Relaxed point defects in HfCo2 (Fd-3m)

Each is one defect in a periodic cell, named by the atoms that it adds and removes. Nearby atoms may have rearranged, and its site needn't be the most stable one. Unless it was free, the lattice is the bulk crystal's, which may come from another functional.

One Hf vacancy (Co32Hf15, net moment 32.8 μB), relaxed in r2SCAN:
47
Lattice="-6.8904 6.8904 0 0 -6.8904 -6.8904 -6.8904 0 6.8904" pbc="T T T"
Hf -0.59 -4.578 -4.578
Hf -4.578 -0.59 -4.578
Co -3.449 -3.449 -3.449
Co -6.919 -0.029 -3.395
Hf -5.902 -2.584 -2.584
Hf -9.474 0.989 -2.584
Co -3.449 -1.719 -1.719
Co -5.171 0.003 -1.71
Co -6.887 1.719 -1.71
Co -8.609 3.441 -1.719
Hf -7.777 -0.887 -0.887
Hf -4.281 2.609 -0.887
Hf -4.578 -4.578 -0.59
Hf -0.59 -0.59 -0.59
Co -6.919 -3.395 -0.029
Co -5.171 -1.71 0.003
Co -10.285 -0.029 -0.029
Co -3.458 0.003 0.003
Co -8.601 1.719 0.003
Co -6.887 3.433 0.003
Hf -9.474 4.307 0.734
Hf -6.029 0.861 0.861
Hf -9.474 -2.584 0.989
Co -6.887 -1.71 1.719
Co -8.601 0.003 1.719
Co -3.458 1.719 1.719
Co -5.171 3.433 1.719
Co -10.285 1.751 1.751
Co -12.03 3.496 1.751
Co -6.919 5.118 1.751
Co -8.663 6.862 1.751
Hf -4.281 -0.887 2.609
Hf -7.777 2.609 2.609
Co -8.609 -1.719 3.441
Co -6.887 0.003 3.433
Co -5.171 1.719 3.433
Co -12.03 1.751 3.496
Co -10.326 3.455 3.455
Co -8.623 5.158 3.455
Hf -9.474 0.734 4.307
Hf -13.047 4.307 4.307
Co -6.919 1.751 5.118
Co -12.03 6.862 5.118
Co -8.623 3.455 5.158
Co -10.326 5.158 5.158
Co -8.663 1.751 6.862
Co -12.03 5.118 6.862

One Co vacancy (Co31Hf16, net moment 31.1 μB), relaxed in r2SCAN:
47
Lattice="-6.8904 6.8904 0 0 -6.8904 -6.8904 -6.8904 0 6.8904" pbc="T T T"
Co -3.444 -5.168 -5.168
Co -5.168 -3.444 -5.168
Hf -0.866 -4.316 -4.316
Hf -4.316 -0.866 -4.316
Co -5.168 -5.168 -3.444
Co -3.445 -3.445 -3.445
Co -1.723 -1.723 -3.447
Co -6.89 0 -3.445
Hf -6.025 -2.574 -2.574
Hf -9.465 0.866 -2.574
Co -1.723 -3.447 -1.723
Co -3.447 -1.723 -1.723
Co -5.164 0.007 -1.727
Co -6.883 1.726 -1.727
Hf -4.316 -4.316 -0.866
Hf -0.873 -0.873 -0.873
Hf -4.289 2.601 -0.851
Hf -7.734 -0.844 -0.844
Co -6.89 -3.445 0
Co -5.164 -1.727 0.007
Co -10.336 0 0
Co -3.445 0 0
Co -8.617 1.726 0.007
Co -6.89 3.445 0
Hf -12.937 0.844 0.844
Hf -9.465 -2.574 0.866
Hf -6.017 0.873 0.873
Hf -9.492 4.289 0.851
Co -6.883 -1.727 1.726
Co -8.617 0.007 1.726
Co -10.34 1.747 1.747
Co -12.034 3.441 1.747
Co -6.897 5.164 1.727
Co -8.617 6.883 1.727
Hf -4.289 -0.851 2.601
Hf -7.741 2.601 2.601
Co -6.89 0 3.445
Co -12.034 1.747 3.441
Co -8.637 5.143 3.45
Hf -9.492 0.851 4.289
Hf -12.93 4.289 4.289
Co -8.637 3.45 5.143
Co -10.331 5.143 5.143
Co -6.897 1.727 5.164
Co -12.054 6.883 5.164
Co -8.617 1.727 6.883
Co -12.054 5.164 6.883
